Relaxed crystal structures

BaCaZn2Ga2O7 (Pna21), relaxed in r2SCAN:
{"group": "Pna2_1", "cell": {"a": 11.055, "b": 6.34, "c": 10.147}, "sites": [["Ca", "4a", 0.6702, 0.0067, 0.873], ["Ba", "4a", 0.666, -0.0024, 0.4998], ["Ga", "4a", -0.0002, 0.0089, 0.9423], ["Zn", "4a", 0.175, -0.0041, 0.6869], ["Zn", "4a", 0.0917, 0.2576, 0.1927], ["Ga", "4a", 0.9194, 0.2544, 0.6809], ["O", "4a", 0.0014, -0.0122, 0.2549], ["O", "4a", 0.5028, -0.0123, 0.2437], ["O", "4a", 0.2577, 0.7847, 0.7863], ["O", "4a", 0.7435, 0.7294, 0.2097], ["O", "4a", 0.1537, 0.9346, 0.4997], ["O", "4a", 0.1057, 0.2083, 0.0032], ["O", "4a", 0.9504, 0.2544, 0.5004]]}

Ca3Ga2Hf2SiO12 (I41/acd), relaxed in r2SCAN:
{"group": "I4_1/acd", "origin": 2, "cell": {"a": 12.603, "c": 12.402}, "sites": [["Ca", "8b", 0, 0.25, 0.125], ["Ca", "16e", 0.1248, 0, 0.25], ["Hf", "16c", 0, 0, 0], ["Si", "8a", 0, 0.25, 0.375], ["Ga", "16e", 0.3743, 0, 0.25], ["O", "32g", -0.0292, 0.0574, 0.153], ["O", "32g", 0.1519, -0.0278, 0.0523], ["O", "32g", 0.0434, 0.1566, -0.044]]}

CaZnGa4O8 (F-43m), relaxed in r2SCAN:
{"group": "F-43m", "cell": {"a": 8.529}, "sites": [["Zn", "4a", 0, 0, 0], ["Ca", "4c", 0.25, 0.25, 0.25], ["Ga", "16e", 0.6239, 0.6239, 0.6239], ["O", "16e", 0.3931, 0.3931, 0.3931], ["O", "16e", 0.863, 0.863, 0.863]]}

CaZnGa4O8 (F-43m), relaxed in HSEsol:
{"group": "F-43m", "cell": {"a": 8.45}, "sites": [["Zn", "4a", 0, 0, 0], ["Ca", "4c", 0.25, 0.25, 0.25], ["Ga", "16e", 0.6239, 0.6239, 0.6239], ["O", "16e", 0.3934, 0.3934, 0.3934], ["O", "16e", 0.8629, 0.8629, 0.8629]]}

BaCaZnGa2GeO8 (Pc), relaxed in r2SCAN:
{"group": "Pn", "cell": {"a": 5.164, "b": 8.236, "c": 9.213, "beta": 90.73}, "sites": [["Ba", "2a", 0, 0.7511, 0], ["Ca", "2a", 0.4198, 0.7476, 0.4751], ["Zn", "2a", 0.9471, 0.9642, 0.3224], ["Ge", "2a", 0.9446, 0.9558, 0.6556], ["Ga", "2a", 0.954, 0.5387, 0.3185], ["Ga", "2a", 0.9477, 0.5458, 0.6535], ["O", "2a", 0.0552, 0.0654, 0.5055], ["O", "2a", 0.0686, 0.4458, 0.4898], ["O", "2a", 0.0793, 0.7459, 0.3025], ["O", "2a", 0.0793, 0.7574, 0.6478], ["O", "2a", 0.5645, 0.9678, 0.3218], ["O", "2a", 0.605, 0.9432, 0.6471], ["O", "2a", 0.5943, 0.5344, 0.322], ["O", "2a", 0.5918, 0.5552, 0.653]]}

CaPbZnGa2GeO8 (Pc), relaxed in r2SCAN:
{"group": "Pn", "cell": {"a": 5.171, "b": 8.111, "c": 9.165, "beta": 92.42}, "sites": [["Pb", "2a", 0.005, 0.7555, 0.02], ["Ca", "2a", 0.4741, 0.7424, 0.4698], ["Zn", "2a", 0.9999, 0.9747, 0.3224], ["Ge", "2a", 0.9946, 0.9618, 0.6534], ["Ga", "2a", 1.0113, 0.5319, 0.3163], ["Ga", "2a", 1.0041, 0.5513, 0.6527], ["O", "2a", 0.1125, 0.0787, 0.5071], ["O", "2a", 0.1521, 0.4565, 0.4922], ["O", "2a", 0.1148, 0.7477, 0.2835], ["O", "2a", 0.1269, 0.7645, 0.6247], ["O", "2a", 0.619, 0.9656, 0.3221], ["O", "2a", 0.6552, 0.947, 0.642], ["O", "2a", 0.6553, 0.5313, 0.3213], ["O", "2a", 0.6508, 0.5628, 0.6536]]}

BaCaCdGa2GeO8 (Pc), relaxed in r2SCAN:
{"group": "Pn", "cell": {"a": 5.236, "b": 8.269, "c": 9.427, "beta": 91.71}, "sites": [["Ba", "2a", 0, 0.7482, 0], ["Ca", "2a", 0.4241, 0.737, 0.4611], ["Cd", "2a", 0.9465, 0.9826, 0.3189], ["Ge", "2a", 0.9375, 0.959, 0.6477], ["Ga", "2a", 0.9723, 0.5348, 0.3068], ["Ga", "2a", 0.9663, 0.5565, 0.6422], ["O", "2a", 0.0431, 0.0967, 0.5204], ["O", "2a", 0.0997, 0.4656, 0.4816], ["O", "2a", 0.0886, 0.742, 0.2853], ["O", "2a", 0.0901, 0.769, 0.6246], ["O", "2a", 0.5228, 0.9804, 0.3218], ["O", "2a", 0.6067, 0.9349, 0.6213], ["O", "2a", 0.6172, 0.5212, 0.3087], ["O", "2a", 0.6146, 0.5604, 0.647]]}

BaCaZn2Ga2O7 (Pc), relaxed in r2SCAN:
{"group": "Pn", "cell": {"a": 10.258, "b": 10.989, "c": 6.316, "beta": 89.61}, "sites": [["Ca", "2a", 0.873, 0.4172, 0.0067], ["Ca", "2a", 0.3682, 0.08, 0.9898], ["Ba", "2a", 0.5095, 0.4084, 0.9938], ["Ba", "2a", 0.985, 0.0881, -0.0012], ["Zn", "2a", 0.4321, 0.7474, 0.9951], ["Zn", "2a", 0.1854, 0.5811, 0.0011], ["Zn", "2a", 0.1833, 0.8372, 0.2488], ["Zn", "2a", 0.175, 0.8344, 0.7355], ["Ga", "2a", 0.9429, 0.7509, -0.0039], ["Ga", "2a", 0.6765, 0.9226, 0.9948], ["Ga", "2a", 0.6897, 0.6591, 0.7418], ["Ga", "2a", 0.6745, 0.6669, 0.2569], ["O", "2a", 0.2438, 0.7515, 0.9898], ["O", "2a", 0.7468, 0.7499, 0.0003], ["O", "2a", 0.5035, 0.9094, 0.9351], ["O", "2a", 0.5011, 0.6976, 0.2677], ["O", "2a", 0.5148, 0.6443, 0.7796], ["O", "2a", -0.0074, 0.856, 0.203], ["O", "2a", 0.9959, 0.5965, 0.058], ["O", "2a", 0.9846, 0.802, 0.7309], ["O", "2a", 0.239, 0.2572, -0.0026], ["O", "2a", 0.7376, 0.2529, -0.0067], ["O", "2a", 0.7668, 0.0007, 0.7855], ["O", "2a", 0.2748, 0.486, 0.2218], ["O", "2a", 0.2138, 0.4935, 0.7308], ["O", "2a", 0.7048, 0.9881, 0.2571]]}

BaCaZnGa2SnO8 (Pc), relaxed in r2SCAN:
{"group": "Pn", "cell": {"a": 5.259, "b": 8.288, "c": 9.357, "beta": 89.96}, "sites": [["Ba", "2a", 0, 0.749, 0], ["Ca", "2a", 0.4239, 0.7343, 0.4875], ["Zn", "2a", 0.9443, 0.9658, 0.3329], ["Sn", "2a", 0.9355, 0.9733, 0.6657], ["Ga", "2a", 0.9772, 0.55, 0.3208], ["Ga", "2a", 0.9717, 0.5441, 0.6587], ["O", "2a", 0.0409, 0.0974, 0.4991], ["O", "2a", 0.1111, 0.4705, 0.4899], ["O", "2a", 0.1023, 0.7568, 0.3056], ["O", "2a", 0.0882, 0.7561, 0.6606], ["O", "2a", 0.5732, 0.9559, 0.3483], ["O", "2a", 0.5681, 0.9422, 0.6519], ["O", "2a", 0.6241, 0.5397, 0.3213], ["O", "2a", 0.621, 0.5428, 0.6578]]}

BaCaCdGa2GeO8 (P3), relaxed in r2SCAN:
{"group": "P3", "cell": {"a": 5.462, "c": 7.692}, "sites": [["Ba", "1a", 0, 0, 0.005], ["Ca", "1a", 0, 0, 0.5071], ["Cd", "1b", "1/3", "2/3", 0.2774], ["Ga", "1b", "1/3", "2/3", 0.767], ["O", "1b", "1/3", "2/3", 0.999], ["Ge", "1c", "2/3", "1/3", 0.2262], ["Ga", "1c", "2/3", "1/3", 0.7527], ["O", "1c", "2/3", "1/3", -0.0034], ["O", "3d", 0.3361, 0.0654, 0.2987], ["O", "3d", 0.651, -0.0008, 0.688]]}

BaCaCdGa2GeO8 (Pc), relaxed in r2SCAN:
{"group": "Pn", "cell": {"a": 5.174, "b": 8.227, "c": 9.545, "beta": 92.08}, "sites": [["Ba", "2a", 0, 0.7381, 0], ["Cd", "2a", 0.4237, 0.7495, 0.4479], ["Ca", "2a", 0.9565, 1.0017, 0.3061], ["Ge", "2a", 0.9452, 0.9426, 0.6356], ["Ga", "2a", 0.9619, 0.5379, 0.31], ["Ga", "2a", 0.955, 0.5457, 0.6391], ["O", "2a", 0.0711, 0.0833, 0.5211], ["O", "2a", 0.0521, 0.4399, 0.4787], ["O", "2a", 0.0759, 0.7476, 0.2957], ["O", "2a", 0.1056, 0.7516, 0.6228], ["O", "2a", 0.5055, 1.0045, 0.3124], ["O", "2a", 0.6123, 0.9266, 0.5981], ["O", "2a", 0.5989, 0.5363, 0.306], ["O", "2a", 0.5996, 0.5562, 0.6497]]}
